Relaxed point defects in Na3VSe4 (R3c)

Each is one defect in a periodic cell, named by the atoms that it adds and removes. Nearby atoms may have rearranged, and its site needn't be the most stable one. Unless it was free, the lattice is the bulk crystal's, which may come from another functional.

One interstitial Ag atom (AgNa18Se24V6, net moment 1 μB), relaxed in r2SCAN+rVV10 with the lattice free:
49
Lattice="11.0274 0.7202 0.3043 4.8983 -8.8031 -0.3299 15.5609 -8.7544 -12.3732" pbc="T T T"
Se 25.851 -14.511 -12.022
Na 28.204 -12.735 -12.038
Na 24.238 -12.068 -11.878
Se 18.98 -11.268 -11.891
Se 21.822 -13.492 -11.441
Se 22.323 -9.775 -11.153
V 20.881 -11.542 -10.761
Se 17.246 -8.419 -10.548
Na 23.105 -7.083 -10.252
Na 23.752 -14.975 -9.955
Na 20.079 -15.215 -9.929
Na 15.803 -10.954 -9.694
Se 17.304 -13.889 -9.443
Se 24.715 -12.476 -8.705
Se 20.398 -11.699 -8.526
Na 22.805 -9.978 -8.299
Se 13.859 -8.598 -8.156
Se 21.079 -7.264 -8.114
Na 18.839 -9.27 -7.954
V 10.51 -5.759 -8.032
Se 17.056 -7.048 -6.878
Na 18.367 -12.979 -6.767
Se 16.523 -10.677 -6.8
V 15.458 -8.712 -6.557
Na 17.507 -4.244 -6.532
Se 12.161 -11.357 -5.852
Na 11.712 -8.443 -5.802
Se 10.853 -5.553 -5.806
Se 19.72 -9.382 -5.108
Se 14.463 -8.687 -4.462
V 21.231 -10.918 -4.4
Na 8.666 -7.279 -4.422
Na 9.908 -2.976 -4.37
Ag 16.543 -7.079 -4.287
Se 15.534 -4.323 -4.313
Na 13.644 -6.138 -3.049
Se 11.033 -7.556 -2.766
Se 8.451 -4.846 -2.641
Se 11.999 -3.893 -2.487
Se 6.715 -8.147 -2.301
Se 5.726 -2.387 -2.244
Na 13.521 -1.393 -2.181
V 10.46 -5.494 -1.912
Na 5.574 -5.383 -1.811
Na 13.179 -9.113 -1.537
Na 9.18 -8.524 -0.499
V 5.333 -8.717 -0.45
Se 14.507 -6.516 -0.2
Se 10.736 -1.385 -0.006
